Relaxed surfaces of GdScBi10Sr12Cu12S36 (Pm)

Miller indices refer to the conventional cell with roughly a = 10.5 Å, b = 11.9 Å, c = 12.9 Å, beta = 90.0°. A slab's termination, or an adsorbate's site, needn't be the most stable one. Unless it was free, the lattice is the bulk crystal's, which may come from another functional.

A (011) slab (20 Bi, 24 Cu, 2 Gd, 72 S, 2 Sc and 24 Sr atoms, net moment 14 μB), relaxed in r2SCAN with the first 70 atoms held:
144
Lattice="10.4974 0 0 0.0077 17.6105 0 0 0 32.4631" pbc="T T F"
Bi 5.06 15.732 12.023
S 9.451 1.002 12.059
Bi 0.184 6.943 12.054
S 6.312 9.805 12.061
S 5.752 0.865 12.223
S 10.041 9.676 12.33
Sr 7.516 3.355 12.594
S 7.975 6.337 12.565
Sr 8.253 12.148 12.606
S 7.767 15.13 12.572
Cu 7.687 17.515 13.144
Cu 8.07 8.732 13.173
Cu 2.776 8.177 13.673
Cu 2.457 16.965 13.655
S 2.519 1.669 14.147
Sr 2.932 4.661 14.108
Sr 2.296 13.442 14.114
S 2.663 10.461 14.159
S 4.703 7.123 14.531
S 0.53 15.916 14.535
Bi 10.295 1.062 14.706
S 0.95 7.156 14.683
Bi 5.48 9.858 14.714
S 4.221 15.822 14.651
Gd 5.057 0.823 14.926
Sc 0.234 9.663 14.894
S 9.451 3.695 14.983
S 6.312 12.498 14.985
S 5.752 3.52 15.107
S 10.041 12.219 15.092
S 7.71 0.195 15.504
Sr 7.5 6.039 15.531
S 8.146 9.008 15.497
Sr 8.279 14.816 15.538
Cu 7.679 2.524 15.988
Cu 8.07 11.301 15.963
Cu 2.449 1.969 16.494
Cu 2.776 10.758 16.476
Sr 2.94 7.343 17.031
Sr 2.272 16.129 17.048
S 2.501 4.357 17.071
S 2.731 13.146 17.082
S 0.95 9.667 17.41
S 0.522 1.006 17.467
S 4.703 9.816 17.456
S 4.213 0.883 17.551
Bi 10.299 3.762 17.635
Bi 5.434 12.573 17.631
Bi 0.184 12.27 17.838
Bi 5.052 3.494 17.857
S 9.466 6.387 17.911
S 6.274 15.202 17.902
S 5.758 6.258 18.03
S 9.985 15.054 18.038
S 7.759 2.898 18.411
S 7.975 11.711 18.4
Sr 7.5 8.731 18.453
Sr 8.279 17.526 18.481
Cu 8.044 14.066 18.949
Cu 7.688 5.258 18.951
Cu 2.455 4.7 19.465
Cu 2.781 13.5 19.47
Sr 2.932 10.036 19.943
Sr 2.288 1.223 19.967
S 2.501 7.057 20.003
S 2.731 15.85 20.019
S 0.513 3.703 20.383
S 4.728 12.507 20.385
S 4.218 3.565 20.511
S 1.015 12.366 20.514
Cu 2.87 2.916 8.242
S 2.828 5.182 8.175
S 2.412 13.98 8.174
Cu 2.376 11.715 8.254
Sr 2.213 8.073 8.433
Sr 3.033 16.876 8.423
S 4.796 1.728 8.558
S 0.449 10.527 8.589
S 1.134 1.585 8.769
S 4.11 10.38 8.772
Bi 5.525 4.347 8.919
Bi 10.23 13.158 8.92
Bi 0.32 4.082 9.128
S 6.306 7.206 9.124
Bi 4.943 12.865 9.12
S 9.443 16 9.123
S 10.065 6.982 9.314
S 5.682 15.779 9.291
Sr 7.391 0.56 9.65
S 8.058 3.56 9.641
Cu 8.08 5.849 9.572
Cu 7.665 14.648 9.569
Sr 8.36 9.365 9.693
S 7.686 12.36 9.655
Cu 2.785 5.378 10.528
Cu 2.462 14.185 10.527
Sr 3.007 1.85 11.205
Sr 2.238 10.653 11.218
S 2.731 7.699 11.272
S 2.515 16.508 11.26
S 4.791 4.384 11.425
S 0.459 13.189 11.427
S 1.04 4.22 11.643
S 4.212 13.022 11.627
Bi 5.562 7.226 11.672
Bi 10.179 16.028 11.679
Bi 10.352 6.4 20.649
Bi 5.38 15.21 20.651
Bi 4.954 6.202 20.839
Bi 0.281 15.01 20.851
S 9.997 0.159 21.005
S 5.769 8.964 20.987
S 9.492 9.139 21.034
S 6.256 0.329 21.053
S 7.771 5.652 21.333
S 7.961 14.469 21.322
Sr 8.238 2.694 21.355
Sr 7.517 11.51 21.356
Cu 7.67 8.03 22.048
Cu 8.095 16.873 22.065
Sr 2.195 3.966 22.949
Sr 3.016 12.821 22.942
S 2.675 0.998 23.027
S 2.46 9.807 22.986
Cu 2.351 7.539 23.06
Cu 2.871 16.374 23.109
S 0.454 6.33 23.338
S 4.78 15.171 23.344
Sc 0.16 0.173 23.397
Bi 5.448 0.558 23.503
S 4.206 6.308 23.458
Gd 5.051 8.974 23.54
Bi 10.258 9.35 23.502
S 0.964 15.235 23.459
S 10.06 2.622 23.906
S 6.413 2.963 23.879
S 9.374 11.786 23.87
S 5.723 11.576 23.98
Sr 8.329 5.256 24.152
Sr 7.459 14.099 24.154
Cu 8.079 1.534 24.29
Cu 7.661 10.417 24.333
S 7.508 8.162 24.385
S 8.441 16.951 24.353

A (011) slab (20 Bi, 24 Cu, 2 Gd, 72 S, 2 Sc and 24 Sr atoms, net moment 14 μB), relaxed in r2SCAN with the first 71 atoms held:
144
Lattice="10.4974 0 0 0.0077 17.6105 0 0 0 32.4373" pbc="T T F"
Gd 5.057 0.823 11.937
S 9.451 3.695 11.993
S 6.312 12.498 11.995
S 5.752 3.52 12.117
S 10.041 12.219 12.102
S 7.71 0.195 12.515
Sr 7.5 6.039 12.542
S 8.146 9.008 12.507
Sr 8.279 14.816 12.549
Cu 7.679 2.524 12.998
Cu 8.07 11.301 12.973
Cu 2.449 1.969 13.504
Cu 2.776 10.758 13.486
Sr 2.94 7.343 14.041
S 2.501 4.357 14.082
S 2.731 13.146 14.093
Sr 2.272 16.129 14.059
S 0.95 9.667 14.42
S 0.522 1.006 14.477
S 4.703 9.816 14.466
S 4.213 0.883 14.562
Bi 10.299 3.762 14.646
Bi 5.434 12.573 14.641
Bi 0.184 12.27 14.848
Bi 5.052 3.494 14.868
S 9.466 6.387 14.921
S 6.274 15.202 14.913
S 5.758 6.258 15.04
S 9.985 15.054 15.049
S 7.759 2.898 15.422
S 7.975 11.711 15.411
Sr 7.5 8.731 15.464
Sr 8.279 17.526 15.492
Cu 7.688 5.258 15.962
Cu 8.044 14.066 15.959
Cu 2.455 4.7 16.476
Cu 2.781 13.5 16.481
Sr 2.288 1.223 16.978
S 2.501 7.057 17.014
Sr 2.932 10.036 16.954
S 2.731 15.85 17.029
S 0.513 3.703 17.394
S 4.728 12.507 17.395
S 4.218 3.565 17.521
S 1.015 12.366 17.524
Bi 10.299 6.447 17.56
Bi 5.434 15.256 17.556
S 6.305 0.277 17.847
Bi 5.052 6.203 17.809
S 9.451 9.085 17.845
Bi 0.184 15.026 17.84
S 5.752 8.947 18.009
S 10.033 0.148 18.116
Sr 8.245 2.62 18.391
S 7.759 5.602 18.358
Sr 7.516 11.437 18.38
S 7.975 14.419 18.351
Cu 7.679 7.987 18.93
Cu 8.07 16.815 18.959
Cu 2.449 7.437 19.441
Cu 2.776 16.259 19.459
S 2.655 0.933 19.945
Sr 2.288 3.914 19.9
S 2.519 9.751 19.933
Sr 2.932 12.744 19.894
S 0.522 6.388 20.321
S 4.703 15.205 20.317
S 4.213 6.294 20.437
Bi 5.473 0.33 20.5
Bi 10.295 9.144 20.492
S 0.95 15.238 20.469
S 2.797 7.921 8.131
S 2.418 16.713 8.141
Cu 2.846 5.656 8.2
Cu 2.369 14.442 8.181
Sr 3.031 2.005 8.38
Sr 2.186 10.806 8.384
S 4.787 4.47 8.499
S 0.427 13.264 8.48
S 1.111 4.339 8.749
S 4.106 13.113 8.695
Bi 5.538 7.062 8.883
Bi 10.175 15.859 8.879
S 9.398 1.081 9.106
Bi 0.303 6.863 9.105
S 6.346 9.878 9.108
Bi 4.907 15.634 9.059
S 5.664 0.889 9.268
S 10.087 9.709 9.413
Sr 7.406 3.297 9.568
S 8.013 6.312 9.638
Sr 8.331 12.093 9.579
S 7.701 15.095 9.645
Cu 7.621 17.441 9.935
Cu 8.108 8.689 10.101
Cu 2.73 8.124 10.49
Cu 2.471 16.934 10.508
Sr 2.259 13.36 11.142
S 2.498 1.616 11.194
Sr 2.969 4.585 11.154
S 2.684 10.402 11.196
S 4.734 7.093 11.371
S 0.484 15.875 11.364
Bi 10.197 1.132 11.616
S 0.943 7.106 11.626
Bi 5.528 9.943 11.61
S 4.22 15.772 11.579
Sc 0.162 9.676 11.89
Sc 0.302 0.09 20.688
Gd 5.001 8.875 20.74
S 6.318 3.018 20.889
S 9.43 11.832 20.895
S 10.069 2.724 20.959
S 5.695 11.63 21
S 7.702 8.339 21.249
Sr 8.295 5.365 21.306
Sr 7.475 14.205 21.312
S 8.129 17.164 21.253
Cu 7.66 10.652 21.949
Cu 8.083 1.85 21.968
Cu 2.797 1.274 22.345
Cu 2.43 10.114 22.424
S 2.815 3.64 22.801
S 2.405 12.476 22.789
Sr 2.178 6.659 22.874
Sr 3.039 15.482 22.858
S 0.948 0.08 23.116
S 4.762 0.263 23.158
S 0.456 9.062 23.159
S 4.208 8.919 23.308
Bi 5.477 3.194 23.366
Bi 10.254 12.001 23.379
Bi 0.231 2.734 23.499
Bi 4.999 11.582 23.539
S 6.364 5.641 23.734
S 9.369 14.441 23.767
S 10.032 5.471 23.877
S 5.701 14.314 23.892
Sr 8.315 7.942 24.067
Sr 7.436 16.76 24.057
Cu 8.096 4.295 24.242
S 8.12 2.032 24.319
S 7.606 10.841 24.304
Cu 7.616 13.111 24.252

A (11-1) slab (20 Bi, 24 Cu, 2 Gd, 72 S, 2 Sc and 24 Sr atoms, net moment 14 μB), relaxed in r2SCAN with the first 79 atoms held:
144
Lattice="15.8913 0 0 -6.9293 15.1596 0 0 0 31.6948" pbc="T T F"
S 8.286 8.903 12.094
Gd 5.616 14.5 12.243
S 2.865 8.808 12.317
S 3.686 12.507 12.55
Bi 0.858 6.816 12.675
S -1.775 12.403 12.78
S -1.183 4.956 13
S 9.295 5.184 13.013
Cu 2.433 14.404 13.11
Sr 4.453 3.655 13.333
Sr 1.015 11.158 13.344
Cu -2.276 6.991 13.378
S -5.604 13.886 13.44
S 10.793 1.104 13.501
Bi -0.837 14.898 13.527
S 5.654 6.41 13.574
Bi 10.362 7.787 13.614
Cu 2.852 0.563 13.825
Sr 11.924 3.908 13.836
S -0.903 8.843 13.784
Sr 8.521 11.471 13.762
Cu 7.12 8.275 14.028
S 7.111 2.337 14.119
S 1.687 2.569 14.154
S -4.475 10.188 14.434
Bi 15.526 0.717 14.468
S 5.834 10.188 14.575
S 6.628 13.853 14.762
Bi 3.88 8.148 14.905
S 1.222 13.759 15.017
S 1.8 6.32 15.243
Cu 12.265 0.571 15.292
S 12.328 6.685 15.31
Cu 0.571 8.292 15.518
Sr 7.456 5.022 15.558
Sr 3.992 12.517 15.608
S 4.318 0.095 15.691
Bi 9.086 1.105 15.771
S 13.74 2.469 15.783
S 8.651 7.78 15.827
Sc -2.61 9.091 15.905
S 2.189 10.119 15.924
Sr -4.398 12.841 16.002
Cu 5.885 1.942 16.101
Sr -0.973 5.238 16.07
Cu 10.171 9.656 16.322
S 10.103 3.705 16.369
S 4.688 3.91 16.422
S -1.692 11.46 16.527
Bi 2.637 2.089 16.725
S 8.836 11.538 16.807
S 0.67 0.041 17.044
Bi 6.854 9.507 17.141
S 4.206 15.123 17.261
S -0.745 7.974 17.429
S 4.812 7.66 17.471
Cu -0.605 1.956 17.576
Sr 10.428 6.386 17.825
Cu 3.643 9.67 17.803
Sr 6.99 13.889 17.836
S 7.288 1.462 17.946
Bi 12.074 2.472 18.024
S 0.846 3.839 18.036
S 11.676 9.111 18.027
Bi 0.375 10.486 18.052
S 5.189 11.491 18.181
Sr -1.415 14.193 18.24
Cu 8.782 3.266 18.28
Sr 1.986 6.629 18.312
Cu -2.859 10.963 18.473
S 13.091 5.058 18.609
S 7.649 5.264 18.648
S 1.352 12.997 18.828
Gd 5.611 3.434 18.977
S -4.07 12.902 19.051
S 3.681 1.442 19.284
Bi 9.815 10.91 19.409
S 14.111 1.337 19.514
S 7.774 9.05 19.734
S 2.865 6.061 7.777
S 4.348 11.088 8.97
S -0.327 3.843 9.135
Cu 1.466 5.162 9.22
Sr 13.441 1.874 9.328
Sr 2.458 8.699 9.275
Sc 4.363 5.352 9.477
S -5.77 15.087 9.615
Cu 5.686 12.8 9.682
S 4.731 14.864 9.656
S 5.308 7.546 9.959
Bi 2.74 12.825 10.039
S -0.143 7.527 10.209
S 0.638 11.097 10.251
S 6.272 3.963 10.542
Bi -1.93 5.462 10.468
S 11.641 3.704 10.635
Cu 8.438 14.494 10.972
Sr 1.226 2.399 11.181
Sr -1.856 9.798 11.243
S 7.327 12.56 11.213
Cu -0.254 12.97 11.218
Bi -4.149 13.969 11.198
S 2.73 5.032 11.337
Cu 10.939 5.664 11.437
Bi 7.266 6.299 11.418
S 0.877 14.92 11.359
S 12.102 7.581 11.513
Sr 5.576 10.171 11.507
Sr 8.842 2.492 11.572
S 4.038 0.969 11.805
Cu 4.054 6.923 11.833
S 14.488 1.243 11.961
Cu 2.399 3.305 19.827
S 2.512 9.287 19.857
Sr -2.408 7.779 19.998
Sr 0.93 0.13 20.069
S 10.296 2.702 20.103
Bi -0.731 4.114 20.203
Cu 11.415 4.651 20.197
S 3.776 5.193 20.204
Cu 6.515 11.051 20.23
S -1.317 10.475 20.257
Sr 8.34 0.512 20.426
Cu -0.149 12.384 20.378
S 8.092 12.814 20.405
Sr 5.19 7.791 20.451
Bi 3.678 11.46 20.462
S 0.129 6.436 20.782
S 10.677 6.639 20.914
Bi 8.553 5.035 21.158
S 6.64 2.744 21.417
S -1.059 14.221 21.377
Bi -3.183 12.541 21.566
S 1.284 2.779 21.831
Cu 9.757 12.612 21.939
S 10.601 10.508 22.05
S 5.362 10.334 22.098
Sr 4.144 1.378 22.26
Sr 8.152 9.107 22.536
Bi 2.482 4.94 22.561
S 6.836 6.516 22.558
S -4.791 14.312 22.592
Cu 5.823 4.51 22.652
S 4.169 3.775 23.982

A (111) slab (20 Bi, 24 Cu, 2 Gd, 72 S, 2 Sc and 24 Sr atoms, net moment 14 μB), relaxed in r2SCAN with the first 80 atoms held:
144
Lattice="15.8913 0 0 6.9394 15.1656 0 0 0 31.732" pbc="T T F"
S 11.14 2.286 11.956
S 11.752 9.736 12.156
Bi 9.091 4.133 12.285
S 6.195 9.917 12.416
S 7.116 6.167 12.619
Sc 20.22 11.784 12.707
S 17.583 6.243 12.842
S 18.356 13.594 13.005
S 12.773 13.469 13.07
Cu 5.89 4.225 13.18
Sr 4.458 7.471 13.43
Cu 17.111 11.673 13.401
Sr 7.955 15.009 13.366
S 13.745 4.75 13.502
S 7.293 2.366 13.602
Bi 2.642 3.739 13.597
Bi 13.794 10.878 13.645
S 9.128 12.239 13.629
S 18.616 9.909 13.701
Sr 15.46 14.781 13.836
Cu 15.291 2.922 13.87
Sr 11.929 7.141 13.885
Cu 10.583 10.364 14.094
S 14.117 0.916 14.212
S 3.686 1.169 14.199
S 14.713 8.365 14.431
Bi 12.079 2.761 14.535
S 9.3 8.458 14.64
S 10.109 4.798 14.869
Bi 7.314 10.518 14.933
S 4.693 4.845 15.076
S 21.139 12.321 15.097
S 15.776 12.108 15.295
Cu 8.788 2.899 15.358
Cu 19.971 10.364 15.551
Sr 10.931 13.622 15.614
Sr 7.461 6.123 15.665
S 10.287 1.012 15.833
Gd 5.616 2.357 15.827
S 16.743 3.379 15.755
Bi 16.754 9.509 15.933
S 12.129 10.866 15.885
S 5.659 8.524 15.987
Cu 2.433 1.543 16.141
Sr 14.923 5.768 16.093
Sr 18.433 13.421 16.082
Cu 13.62 8.965 16.412
S 8.161 14.718 16.445
S 13.568 14.988 16.411
S 17.697 7 16.674
Bi 15.054 1.4 16.771
S 12.333 7.108 17.029
S 13.096 3.43 17.1
Bi 10.367 9.121 17.228
S 7.654 3.49 17.301
S 18.761 10.742 17.538
S 8.291 10.983 17.52
Cu 11.814 1.514 17.64
Sr 10.433 4.737 17.92
Cu 7.125 8.978 17.851
Sr 13.929 12.275 17.856
S 3.864 2.05 17.972
Bi 8.597 1.014 18.072
Bi 3.885 8.141 18.141
S 20.219 14.808 18.082
S 8.656 7.152 18.239
S 14.993 9.455 18.244
Cu 5.336 0.215 18.322
Sr 5.525 12.056 18.312
Sr 17.883 4.417 18.359
Cu 16.467 7.662 18.552
S 11.145 13.353 18.687
S 16.571 13.581 18.657
S 4.817 5.637 18.887
Bi 2.156 0.035 19.017
S 15.151 5.819 19.147
S 16.072 2.069 19.351
Sc 13.286 7.685 19.438
S 10.649 2.144 19.574
S 11.422 9.496 19.737
S 5.804 12.103 7.724
S 7.804 7.55 9.075
Cu 20.057 12.84 9.052
S 19.023 14.82 9.122
Bi 7.413 13.299 9.233
Sr 10.002 1.617 9.386
Sr 5.806 9.713 9.415
S 13.64 3.562 9.596
S 8.217 3.785 9.654
Cu 9.152 5.86 9.755
S 8.713 11.131 9.876
Bi 6.192 5.783 10.117
S 4.046 7.474 10.28
S 19.273 11.124 10.404
Bi 17.433 13.221 10.556
S 15.154 14.951 10.72
Cu 11.978 4.226 10.94
S 9.802 14.804 10.875
Sr 13.697 1.075 11.188
Bi 15.197 4.682 11.244
Cu 3.188 5.624 11.296
S 10.8 6.111 11.269
Sr 17.489 8.833 11.305
S 4.357 3.714 11.405
Bi 10.693 12.492 11.474
Cu 14.421 12.985 11.505
Sr 9.018 8.533 11.611
S 15.588 11.073 11.562
Cu 7.371 11.748 11.622
S 21.9 13.562 11.596
Sr 5.394 1.007 11.677
S 16.45 2.523 11.842
Cu 14.876 0.163 19.879
S 5.939 9.389 19.877
Sr 16.977 10.872 20.089
S 6.825 0.824 20.177
Sr 13.366 3.388 20.174
Cu 14.943 14.082 20.226
Bi 18.616 14.677 20.24
S 18.059 8.161 20.307
S 7.227 13.423 20.26
S 11.699 5.83 20.397
Cu 3.312 6.226 20.448
Sr 4.904 3.054 20.452
Bi 7.193 7.227 20.468
Sr 8.805 10.829 20.474
Cu 10.5 7.666 20.762
S 14.247 12.127 21.039
S 19.5 12.303 21.09
Bi 11.91 13.912 21.208
S 2.413 4.362 21.429
S 3.215 0.784 21.467
Bi 16.201 6.097 21.608
S 13.633 0.769 21.752
S 14.231 8.14 21.79
Cu 13.303 6.074 21.939
S 8.809 8.343 22.061
Sr 12.492 10.266 22.295
Sr 16.521 2.009 22.389
Gd 21.575 13.614 22.387
S 10.371 12.191 22.597
S 14.591 4.363 22.706
Cu 8.814 13.53 23.218
S 7.288 14.722 24.107
